Relaxed crystal structures

PbSc3N2 (P63/mmc), relaxed in r2SCAN:
{"group": "P6_3/mmc", "cell": {"a": 3.282, "c": 19.745}, "sites": [["Sc", "2a", 0, 0, 0], ["Sc", "4f", "1/3", "2/3", 0.1231], ["Pb", "2b", 0, 0, 0.25], ["N", "4f", "1/3", "2/3", 0.5677]]}
